Relaxed structures from a DFT study of Ta on Si's site in Si (Fd-3m)

They can include metastable forms and reference structures, such as a clean host or a free molecule. Learned potentials proposed many of the starting structures, and made any amorphous part.

A periodic cell (Si255Ta, charge -1, net moment 2 μB), relaxed in DD-r2SCAN (8.5% exact exchange):
256
Lattice="-10.8755 10.8755 10.8755 10.8755 -10.8755 10.8755 10.8755 10.8755 -10.8755" pbc="T T T"
Si 9.516 9.517 -9.517
Si 10.882 8.164 -8.157
Si 8.156 10.875 -8.156
Si 9.526 6.808 -6.797
Si 5.439 5.437 -5.436
Si 10.876 5.439 -5.438
Si 8.157 8.158 -5.438
Si 4.073 4.101 -4.056
Si 9.516 4.078 -4.078
Si 6.797 6.798 -4.078
Si 12.234 6.796 -4.078
Si 9.514 9.515 -4.078
Si 6.786 12.234 -4.089
Si 4.078 14.954 -4.077
Si 5.439 2.72 -2.719
Si 10.876 2.719 -2.718
Si 16.312 2.718 -2.72
Si 8.158 5.439 -2.717
Si 13.595 5.421 -2.735
Si 2.719 5.454 -2.702
Si 5.437 8.158 -2.718
Si 10.878 8.159 -2.717
Si 2.718 10.875 -2.719
Si 8.139 10.876 -2.735
Si 5.436 13.594 -2.72
Si 2.718 16.297 -2.702
Si 14.952 1.36 -1.358
Si 1.358 4.08 -1.359
Si 6.797 4.078 -1.359
Si 12.234 4.078 -1.36
Si 9.517 6.799 -1.357
Si 14.948 6.775 -1.382
Si 1.358 9.517 -1.358
Si 6.797 9.515 -1.36
Si 4.078 12.234 -1.358
Si 9.493 12.23 -1.382
Si 9.526 1.359 -1.348
Si 4.077 6.808 -1.348
Si 1.359 14.943 -1.348
Si 0 0 -0.002
Si 5.437 0 -0.002
Si 10.882 -0.001 0.007
Si 16.306 0 0.007
Si 2.719 2.719 -0.002
Si 8.157 2.719 0.001
Si 13.594 2.721 0.001
Si 0.001 5.437 0.001
Si 5.437 5.439 0.001
Si 10.878 5.44 0.003
Si 13.599 8.13 -0.027
Si 2.718 8.164 0.007
Si 8.158 8.159 0.003
Si -0.003 10.875 0.001
Si 5.439 10.876 0.001
Si 10.848 10.881 -0.027
Si 2.719 13.587 0.007
Si 0 16.312 0.002
Si 4.075 -1.356 1.358
Si 9.516 -1.36 1.361
Si 14.95 -1.361 1.363
Si 1.362 1.356 1.358
Si 6.796 1.358 1.359
Si 12.237 1.361 1.363
Si 17.671 1.36 1.361
Si -1.349 4.068 1.36
Si 4.077 4.077 1.359
Si 9.514 4.078 1.359
Si 14.953 4.081 1.36
Si 1.358 6.798 1.361
Si 6.797 6.796 1.359
Si 12.235 6.8 1.361
Si 4.079 9.519 1.363
Si 9.518 9.517 1.361
Si 1.357 12.232 1.363
Si 6.799 12.235 1.36
Si -1.36 14.955 1.359
Si 4.078 14.953 1.361
Si 1.36 17.674 1.359
Si 5.43 -2.712 2.72
Si 10.875 -2.721 2.719
Si 16.312 -2.721 2.719
Si 2.718 0 2.719
Si 8.156 0 2.719
Si 13.594 0 2.719
Si 0.006 2.712 2.72
Si 5.43 2.712 2.719
Si 10.875 2.721 2.719
Si 16.312 2.721 2.719
Si -2.703 5.421 2.718
Si 2.718 5.438 2.719
Si 8.139 5.421 2.72
Si 13.594 5.441 2.719
Si 10.848 8.13 2.725
Si -0.003 8.157 2.719
Si 5.439 8.157 2.719
Si 2.718 10.875 2.719
Si 8.159 10.875 2.719
Si -0.003 13.594 2.719
Si 5.439 13.594 2.719
Si -2.703 16.33 2.72
Si 2.718 16.313 2.719
Si 4.077 -4.077 4.079
Si 9.514 -4.078 4.079
Si 1.362 -1.356 4.08
Si 6.796 -1.358 4.079
Si 12.237 -1.361 4.076
Si 17.671 -1.36 4.077
Si -1.359 1.358 4.079
Si 4.075 1.356 4.08
Si 9.516 1.36 4.077
Si 14.95 1.361 4.076
Si -4.078 4.078 4.079
Si 1.36 4.077 4.079
Si 6.786 4.068 4.078
Si 12.234 4.081 4.079
Si -1.36 6.796 4.079
Si 4.078 6.798 4.077
Si 9.493 6.775 4.074
Si 1.357 9.519 4.076
Si 6.799 9.516 4.079
Si -1.363 12.235 4.079
Si 4.079 12.232 4.076
Si -4.056 14.976 4.074
Si 1.358 14.953 4.077
Si 12.157 9.438 4.156
Si 5.437 -5.439 5.437
Si 2.719 -2.719 5.44
Si 8.157 -2.719 5.437
Si 13.594 -2.721 5.438
Si 0 0 5.44
Si 5.437 0 5.44
Si 10.882 0 5.431
Si 16.306 -0.001 5.431
Si -2.72 2.719 5.437
Si 2.718 2.719 5.44
Si 8.155 2.718 5.438
Si 13.594 2.721 5.438
Si 0 5.439 5.437
Si 5.436 5.437 5.438
Si 10.873 5.438 5.44
Si -2.721 8.159 5.435
Si 2.719 8.164 5.431
Si 8.156 8.155 5.44
Si -0.003 10.876 5.438
Si 5.439 10.875 5.438
Si -2.72 13.596 5.44
Si 2.718 13.587 5.431
Si 13.588 8.13 5.465
Si -5.412 10.881 5.465
Si 10.848 10.87 5.465
Si 6.797 -4.079 6.797
Si 12.234 -4.078 6.799
Si 4.078 -1.36 6.8
Si 9.526 -1.359 6.787
Si 14.952 -1.36 6.797
Si 1.359 1.36 6.8
Si 6.798 1.36 6.797
Si 12.236 1.36 6.797
Si -1.36 4.079 6.797
Si 4.078 4.08 6.797
Si 9.515 4.078 6.798
Si -4.081 6.799 6.796
Si 1.359 6.808 6.787
Si 6.796 6.797 6.798
Si 12.239 6.775 6.82
Si -1.36 9.515 6.799
Si 4.078 9.517 6.797
Si 9.493 9.521 6.82
Si -4.056 12.23 6.82
Si 1.358 12.234 6.797
Si 6.797 12.236 6.799
Si 4.077 14.943 6.787
Si 8.173 -0.001 8.14
Si 2.718 5.454 8.14
Si 8.158 -5.44 8.155
Si 5.439 -2.721 8.157
Si 10.876 -2.719 8.156
Si 2.718 0 8.16
Si -0.002 2.72 8.157
Si 5.434 2.716 8.159
Si 10.875 2.718 8.158
Si -2.721 5.439 8.155
Si 8.154 5.436 8.159
Si -5.441 8.159 8.155
Si 0 8.158 8.156
Si 5.436 8.157 8.158
Si 10.873 8.155 8.157
Si -2.703 10.876 8.174
Si 2.718 10.875 8.157
Si 8.139 10.875 8.174
Si 9.514 -9.515 9.516
Si 6.797 -6.798 9.516
Si 9.516 -4.079 9.516
Si 1.36 -1.359 9.519
Si 6.819 -1.355 9.494
Si 4.077 1.359 9.519
Si 9.515 1.36 9.515
Si -4.079 4.078 9.516
Si 1.364 4.101 9.494
Si 6.795 4.076 9.518
Si -6.797 6.796 9.516
Si -1.36 6.798 9.516
Si 4.078 6.797 9.515
Si 9.515 6.797 9.517
Si -4.078 9.515 9.516
Si 1.36 9.515 9.517
Si 6.786 9.517 9.527
Si -6.798 12.235 9.514
Si 5.464 -0.005 10.849
Si 2.713 2.746 10.849
Si 8.157 -8.158 10.876
Si 5.439 -5.438 10.874
Si 8.156 -2.721 10.874
Si -2.719 2.72 10.874
Si 8.154 2.716 10.879
Si -5.44 5.439 10.876
Si -0.002 5.437 10.874
Si 5.434 5.436 10.879
Si -8.158 8.157 10.874
Si -2.72 8.158 10.876
Si 2.718 8.155 10.876
Si 8.155 8.157 10.877
Si 6.819 -4.101 12.24
Si 4.155 -1.437 12.158
Si 9.513 -1.36 12.235
Si 1.281 1.437 12.158
Si 6.794 1.359 12.236
Si -1.383 4.101 12.24
Si 4.077 4.075 12.236
Si -4.09 6.808 12.236
Si 1.359 6.794 12.235
Si 6.798 6.797 12.235
Si 5.464 -2.746 13.589
Ta 2.718 0 13.595
Si 8.153 0 13.595
Si -0.027 2.746 13.589
Si 5.464 2.746 13.6
Si 2.718 5.434 13.595
Si -2.736 5.454 13.594
Si 4.077 -4.075 14.953
Si 6.794 -1.359 14.953
Si -1.357 1.359 14.953
Si 4.155 1.437 15.032
Si -4.079 4.08 14.955
Si 1.36 4.075 14.953
Si 4.078 6.794 14.954
Si 5.434 -5.436 16.311
Si -2.718 2.716 16.311
Si 2.724 2.746 16.34
Si 0.002 5.436 16.311
Si 4.077 -1.359 17.67
Si 1.36 1.359 17.67
Si -1.358 4.076 17.671
Si 2.718 0 19.029
Si 0.002 2.716 19.031
Si 1.359 -1.36 20.389

A periodic cell (Si255Ta, charge +1), relaxed in r2SCAN:
256
Lattice="-10.8885 10.8885 10.8885 10.8885 -10.8885 10.8885 10.8885 10.8885 -10.8885" pbc="T T T"
Si 6.808 9.53 -6.803
Si 12.251 9.509 -6.82
Si 9.525 12.244 -6.813
Si 10.88 10.858 -5.47
Si 8.156 13.6 -5.457
Si 5.47 5.436 -5.413
Si 8.166 8.161 -5.444
Si 13.61 8.159 -5.445
Si 5.442 10.887 -5.443
Si 4.084 4.083 -4.076
Si 9.53 4.083 -4.081
Si 6.819 6.807 -4.064
Si 12.25 6.801 -4.083
Si 4.086 9.531 -4.073
Si 9.526 9.52 -4.084
Si 6.802 12.247 -4.082
Si 5.444 2.722 -2.716
Si 10.893 2.722 -2.723
Si 2.722 5.445 -2.716
Si 8.175 5.442 -2.712
Si 13.623 5.44 -2.735
Si 5.445 8.166 -2.715
Si 10.889 8.161 -2.722
Si 2.721 10.89 -2.715
Si 8.159 10.878 -2.725
Si 5.433 13.603 -2.725
Si 4.064 1.376 -1.362
Si 9.526 1.367 -1.362
Si 6.804 4.085 -1.357
Si 12.256 4.084 -1.367
Si 17.691 4.078 -1.364
Si 4.083 6.807 -1.356
Si 9.53 6.806 -1.354
Si 14.971 6.801 -1.362
Si 1.362 9.528 -1.356
Si 6.804 9.527 -1.355
Si 12.251 9.521 -1.362
Si 4.082 12.249 -1.355
Si 9.517 12.237 -1.363
Si 1.361 14.974 -1.355
Si 6.792 14.962 -1.363
Si 4.076 17.695 -1.363
Si 5.413 0.026 0.008
Si 10.882 0.009 0.006
Si 21.773 0 -0.002
Si 2.711 2.731 0.003
Si 8.164 2.725 0.003
Si 13.611 2.722 -0.005
Si 19.045 2.713 -0.002
Si 0.001 5.445 0.003
Si 5.444 5.447 0.004
Si 10.889 5.442 -0.001
Si 16.332 5.441 -0.002
Si 2.735 8.18 0.004
Si 8.167 8.168 0.005
Si 13.61 8.161 0
Si 0.002 10.889 0.004
Si 5.478 10.923 0.003
Si 2.723 13.612 0.005
Si 2.716 19.055 0
Si 6.867 12.312 1.338
Si 4.075 -1.36 1.362
Si 9.52 -1.339 1.368
Si 17.679 1.347 1.36
Si 1.357 1.361 1.359
Si 6.799 1.369 1.363
Si 12.25 1.367 1.362
Si 4.08 4.087 1.362
Si 9.522 4.086 1.366
Si 14.969 4.082 1.358
Si 1.367 6.812 1.36
Si 6.803 6.808 1.366
Si 12.243 6.806 1.359
Si -1.358 9.525 1.362
Si 4.104 9.549 1.362
Si 9.529 9.533 1.36
Si 1.363 12.248 1.366
Si -1.359 14.967 1.366
Si 4.088 14.973 1.36
Si 1.361 17.687 1.359
Si 5.433 -2.719 2.729
Si 16.339 -2.728 2.729
Si 2.716 0 2.723
Si 8.156 0.013 2.733
Si 13.604 0.007 2.729
Si 19.052 -0.004 2.717
Si -0.004 2.721 2.719
Si 5.44 2.728 2.725
Si 10.885 2.725 2.724
Si 16.328 2.72 2.717
Si 2.723 5.45 2.723
Si 8.157 5.446 2.731
Si 13.6 5.441 2.713
Si 0.005 8.168 2.723
Si 5.448 8.176 2.727
Si 10.884 8.168 2.721
Si -2.717 10.884 2.725
Si 2.731 10.893 2.727
Si 8.179 10.916 2.709
Si 0.001 13.602 2.731
Si 5.471 13.624 2.709
Si -2.72 16.33 2.724
Si 2.723 16.328 2.721
Si -0.003 19.045 2.713
Si 10.852 -2.644 2.807
Si 9.517 -4.081 4.096
Si 15.016 -4.075 4.132
Si 6.802 -1.362 4.086
Si 12.257 -1.317 4.132
Si 4.085 1.359 4.081
Si 9.525 1.369 4.089
Si 14.974 1.364 4.085
Si 1.361 4.082 4.077
Si 6.791 4.085 4.097
Si 12.245 4.085 4.084
Si 17.687 4.082 4.075
Si -1.363 6.806 4.077
Si 4.08 6.809 4.089
Si 9.522 6.808 4.085
Si 14.953 6.807 4.069
Si 1.364 9.525 4.089
Si 6.814 9.546 4.074
Si 12.243 9.527 4.084
Si -1.36 12.236 4.097
Si 4.101 12.259 4.074
Si -4.076 14.97 4.089
Si 1.363 14.967 4.085
Si -1.36 17.69 4.084
Si 4.082 17.688 4.084
Si 10.893 -5.439 5.447
Si 5.442 -0.001 5.446
Si 2.715 2.715 5.437
Si 8.163 2.728 5.449
Si 13.604 2.722 5.444
Si -0.007 5.438 5.435
Si 10.884 5.447 5.444
Si 16.302 5.436 5.418
Si -2.73 8.16 5.437
Si 8.161 8.176 5.44
Si 13.603 8.166 5.443
Si -5.446 10.887 5.446
Si 5.448 10.893 5.44
Si -2.717 13.608 5.449
Si 2.731 13.606 5.44
Si 0.002 16.329 5.444
Si 8.159 -2.719 5.455
Si 13.614 -2.719 5.459
Si 10.88 0.026 5.475
Si 5.423 5.446 5.465
Si 2.719 8.164 5.456
Si 0.001 10.868 5.465
Si 6.804 -4.089 6.806
Si 12.251 -4.082 6.812
Si 4.086 -1.371 6.802
Si 9.526 -1.36 6.813
Si 1.369 1.313 6.761
Si 6.807 1.359 6.803
Si 12.251 1.376 6.824
Si -1.368 4.077 6.783
Si 4.059 4.063 6.829
Si 9.526 4.087 6.808
Si 14.964 4.083 6.804
Si -4.132 6.814 6.761
Si 1.345 6.79 6.813
Si 6.799 6.809 6.808
Si 12.245 6.807 6.805
Si -1.382 9.504 6.829
Si 4.084 9.528 6.804
Si 9.526 9.549 6.784
Si 1.364 12.244 6.808
Si -4.086 12.252 6.803
Si 6.814 12.259 6.787
Si 4.104 14.971 6.784
Si -0.036 2.637 8.088
Si -2.808 5.409 8.088
Si 10.884 -8.165 8.165
Si 8.167 -5.449 8.165
Si 5.445 -2.73 8.167
Si 10.889 -2.722 8.172
Si 2.725 -0.015 8.163
Si 8.166 0 8.172
Si 5.451 2.715 8.173
Si 10.885 2.731 8.177
Si 2.677 5.43 8.211
Si 8.165 5.45 8.165
Si 13.604 5.445 8.166
Si -0.015 8.122 8.211
Si -5.46 8.17 8.163
Si 5.432 8.164 8.169
Si 10.884 8.18 8.153
Si -2.73 10.896 8.173
Si 2.719 10.877 8.169
Si 8.161 10.893 8.157
Si 5.448 13.606 8.157
Si 12.243 -6.803 9.527
Si 9.53 -4.09 9.527
Si 6.819 -1.38 9.526
Si 4.127 1.313 9.519
Si 9.529 1.361 9.531
Si 1.387 3.829 9.501
Si 6.811 4.082 9.527
Si -1.616 6.832 9.501
Si 4.075 6.79 9.543
Si 9.528 6.812 9.521
Si 1.345 9.52 9.543
Si 6.799 9.525 9.524
Si 12.245 9.528 9.526
Si -4.132 9.572 9.519
Si 4.08 12.244 9.524
Si 9.522 12.248 9.525
Ta 0.469 5.913 10.419
Si 8.175 -2.732 10.891
Si 0.005 -0.002 10.883
Si 5.47 -0.031 10.897
Si 2.8 2.637 10.924
Si 8.169 2.721 10.892
Si -2.626 2.819 10.873
Si -5.447 5.45 10.883
Si 5.453 5.438 10.895
Si 10.886 5.445 10.888
Si 2.677 8.122 10.903
Si -2.808 8.245 10.924
Si 8.165 8.168 10.883
Si 5.423 10.867 10.887
Si -1.111 4.334 11.999
Si 9.523 -6.81 12.247
Si 6.804 -4.087 12.248
Si 9.526 9.525 12.246
Si 4.084 -1.368 12.25
Si 1.362 1.348 12.259
Si 6.813 1.355 12.251
Si 4.105 4.077 12.256
Si -4.096 6.807 12.259
Si 6.811 6.806 12.251
Si 4.059 9.504 12.27
Si 1.387 6.832 12.504
Si 0.015 2.819 13.514
Si -2.626 5.46 13.514
Si 8.164 -5.447 13.608
Si 5.444 -2.728 13.611
Si 2.725 -0.01 13.618
Si 5.456 2.712 13.621
Si 2.8 5.409 13.696
Si -1.338 1.424 14.909
Si -4.021 4.107 14.909
Si 6.803 -1.358 14.969
Si 4.082 1.358 14.975
Si 1.362 4.074 14.985
Si -0.003 0.035 16.298
Si -2.709 2.736 16.306
Si 2.725 2.715 16.343
Si -5.41 5.441 16.298
Si 4.073 -1.357 17.69
Si 1.355 1.36 17.694
Si -1.36 4.085 17.689
Si 2.714 0.001 19.055

A periodic cell (Si255Ta, net moment 1 μB), relaxed in r2SCAN:
256
Lattice="-10.8885 10.8885 10.8885 10.8885 -10.8885 10.8885 10.8885 10.8885 -10.8885" pbc="T T T"
Si 10.885 10.889 -10.885
Si 9.525 9.527 -9.526
Si 10.889 8.168 -8.167
Si 9.53 6.808 -6.806
Si 9.525 12.25 -6.807
Si 8.163 8.164 -5.448
Si 10.885 10.888 -5.447
Si 8.163 13.612 -5.448
Si 4.083 4.1 -4.056
Si 9.528 4.084 -4.082
Si 6.804 6.803 -4.084
Si 12.248 6.803 -4.089
Si 9.522 9.526 -4.09
Si 6.792 12.251 -4.096
Si 4.082 14.972 -4.081
Si 5.447 2.723 -2.712
Si 10.889 2.722 -2.721
Si 16.33 2.723 -2.72
Si 8.166 5.445 -2.721
Si 13.608 5.431 -2.739
Si 2.72 5.457 -2.705
Si 5.442 8.165 -2.724
Si 10.885 8.165 -2.73
Si 2.721 10.888 -2.723
Si 8.146 10.886 -2.744
Si 5.442 13.61 -2.723
Si 2.723 16.32 -2.705
Si 4.084 1.362 -1.355
Si 14.969 1.362 -1.359
Si 20.411 1.362 -1.354
Si 1.359 4.085 -1.355
Si 6.807 4.086 -1.356
Si 12.249 4.084 -1.363
Si 4.083 6.814 -1.352
Si 9.528 6.807 -1.362
Si 14.971 6.788 -1.388
Si 1.361 9.528 -1.361
Si 6.802 9.527 -1.366
Si 12.245 9.528 -1.376
Si 4.082 12.249 -1.361
Si 9.499 12.25 -1.395
Si 1.36 14.963 -1.352
Si 1.359 20.415 -1.355
Si 9.539 1.362 -1.348
Si 5.446 -0.001 0.003
Si 10.896 -0.001 0.008
Si 16.324 0.001 0.008
Si 2.721 2.723 0.003
Si 8.169 2.723 0.004
Si 13.61 2.724 0
Si -0.001 5.446 0.003
Si 5.444 5.446 0.003
Si 10.889 5.446 -0.001
Si 13.604 8.143 -0.038
Si 2.721 8.172 0.005
Si 8.164 8.168 -0.002
Si 5.443 10.888 -0.002
Si 10.851 10.887 -0.046
Si 2.722 13.605 0.005
Si 8.164 13.608 -0.004
Si -0.001 16.331 0.003
Si 4.082 -1.36 1.362
Si 9.53 -1.362 1.363
Si 14.967 -1.363 1.364
Si 1.361 1.36 1.362
Si 6.807 1.361 1.363
Si 12.253 1.363 1.364
Si 17.69 1.362 1.363
Si -1.359 4.081 1.362
Si 4.083 4.084 1.362
Si 9.529 4.085 1.362
Si 14.971 4.086 1.36
Si 1.36 6.807 1.363
Si 6.804 6.807 1.361
Si 12.254 6.807 1.358
Si -1.361 9.528 1.359
Si 4.083 9.53 1.363
Si 9.521 9.534 1.355
Si 1.36 12.247 1.363
Si 6.804 12.249 1.359
Si -1.361 14.97 1.361
Si 4.083 14.97 1.363
Si 1.36 17.693 1.362
Si 5.442 -2.721 2.723
Si 2.721 0 2.722
Si 8.168 0 2.722
Si 13.61 0 2.722
Si 19.052 0 2.722
Si 0.001 2.721 2.723
Si 5.442 2.72 2.722
Si 10.89 2.725 2.722
Si 16.33 2.725 2.722
Si -2.716 5.44 2.724
Si 2.721 5.446 2.722
Si 8.159 5.44 2.721
Si 13.61 5.446 2.722
Si -0.001 8.168 2.722
Si 5.444 8.168 2.722
Si 10.869 8.154 2.708
Si -2.72 10.888 2.722
Si 2.721 10.888 2.722
Si 8.163 10.888 2.722
Si -0.001 13.609 2.722
Si 5.444 13.609 2.722
Si -2.716 16.337 2.721
Si 2.721 16.331 2.722
Si 14.971 -4.086 4.085
Si 1.361 -1.361 4.082
Si 6.807 -1.361 4.082
Si 12.253 -1.363 4.08
Si 17.69 -1.362 4.081
Si 4.082 1.36 4.082
Si 9.53 1.362 4.081
Si 14.967 1.363 4.08
Si 1.36 4.084 4.082
Si 6.802 4.081 4.082
Si 12.249 4.086 4.085
Si -1.361 6.807 4.083
Si 4.083 6.807 4.082
Si 9.516 6.799 4.083
Si 14.966 6.807 4.086
Si -4.078 9.534 4.09
Si 1.36 9.53 4.082
Si 6.804 9.528 4.085
Si -1.361 12.249 4.085
Si 4.083 12.247 4.082
Si 9.521 12.243 4.09
Si -4.073 14.978 4.083
Si 1.36 14.97 4.082
Si 6.804 14.97 4.083
Si 12.166 9.454 4.179
Si 10.889 -5.446 5.445
Si 2.721 -2.723 5.441
Si 8.169 -2.723 5.441
Si 13.61 -2.724 5.444
Si 5.446 0 5.441
Si 10.896 0.001 5.437
Si 16.324 -0.001 5.437
Si 2.722 2.723 5.441
Si 8.169 2.724 5.441
Si 13.61 2.724 5.444
Si -5.446 5.446 5.445
Si -0.001 5.446 5.441
Si 5.444 5.446 5.442
Si 10.89 5.448 5.446
Si -2.721 8.168 5.447
Si 2.722 8.172 5.439
Si 8.164 8.168 5.448
Si -0.001 10.888 5.446
Si 5.443 10.889 5.446
Si -2.721 13.608 5.448
Si 2.721 13.605 5.439
Si 8.164 13.609 5.447
Si -5.447 16.329 5.446
Si -0.001 16.331 5.442
Si 5.444 16.331 5.441
Si 13.616 8.143 5.483
Si -5.408 10.887 5.49
Si 10.851 10.89 5.49
Si 9.528 -6.807 6.806
Si 6.807 -4.086 6.8
Si 12.249 -4.084 6.807
Si 4.084 -1.362 6.799
Si 9.539 -1.362 6.792
Si 14.969 -1.362 6.804
Si 1.359 1.362 6.799
Si 6.809 1.362 6.799
Si 12.251 1.362 6.804
Si -1.364 4.086 6.8
Si 4.084 4.085 6.8
Si 9.527 4.085 6.805
Si -4.085 6.807 6.806
Si 1.36 6.814 6.796
Si 6.804 6.805 6.806
Si 12.249 6.788 6.833
Si -6.802 9.528 6.821
Si -1.359 9.527 6.81
Si 4.082 9.528 6.806
Si 9.499 9.527 6.839
Si 1.361 12.249 6.806
Si 6.802 12.25 6.81
Si -4.056 12.25 6.839
Si 4.083 14.963 6.796
Si 8.185 0.002 8.145
Si 2.723 5.457 8.15
Si 10.885 -8.165 8.175
Si 8.166 -5.445 8.166
Si 5.447 -2.723 8.157
Si 10.889 -2.722 8.166
Si 2.721 0 8.157
Si -0.004 2.723 8.157
Si 5.446 2.724 8.158
Si 10.89 2.723 8.165
Si -2.723 5.445 8.166
Si 8.165 5.444 8.167
Si -5.442 8.165 8.175
Si 0.001 8.165 8.168
Si 5.442 8.167 8.167
Si 10.885 8.165 8.176
Si -8.167 10.888 8.176
Si -2.703 10.886 8.188
Si 2.721 10.888 8.168
Si 8.146 10.891 8.188
Si 6.804 -6.803 9.528
Si 9.528 -4.084 9.527
Si 6.832 -1.362 9.494
Si 4.086 1.36 9.512
Si 9.53 1.361 9.523
Si -4.085 4.084 9.527
Si 1.36 4.1 9.5
Si 6.804 4.081 9.527
Si -6.805 6.803 9.533
Si -1.361 6.803 9.528
Si 4.082 6.805 9.526
Si 9.524 6.803 9.533
Si -4.079 9.526 9.534
Si 1.362 9.527 9.529
Si 6.792 9.526 9.541
Si 5.48 0.001 10.843
Si 8.163 -8.165 10.892
Si 5.442 -5.44 10.887
Si 8.167 -2.72 10.885
Si 10.888 0.001 10.887
Si 2.727 2.745 10.85
Si 8.168 2.721 10.886
Si -5.444 5.442 10.891
Si 0.001 5.44 10.887
Si 5.442 5.442 10.888
Si -8.167 8.165 10.892
Si -2.72 8.164 10.892
Si 2.722 8.164 10.889
Si 8.163 8.165 10.892
Si 4.166 -1.435 12.153
Si 1.277 1.435 12.153
Si 6.81 1.354 12.243
Si 4.077 4.082 12.247
Si 1.361 6.802 12.248
Si 6.815 -4.09 12.25
Si -1.372 4.09 12.25
Si -4.087 6.808 12.251
Si 6.803 6.803 12.25
Si 5.462 -2.735 13.625
Ta 2.721 0 13.611
Si -0.019 2.735 13.625
Si 5.462 2.735 13.596
Si -2.729 5.449 13.612
Si 2.721 5.442 13.611
Si 0.001 8.164 13.611
Si 5.442 8.164 13.611
Si 6.803 -6.803 14.971
Si 1.366 4.082 14.975
Si -6.806 6.804 14.97
Si -1.36 6.803 14.971
Si 4.166 1.435 15.068
Si 2.716 2.745 16.371
Si 1.357 1.36 17.709
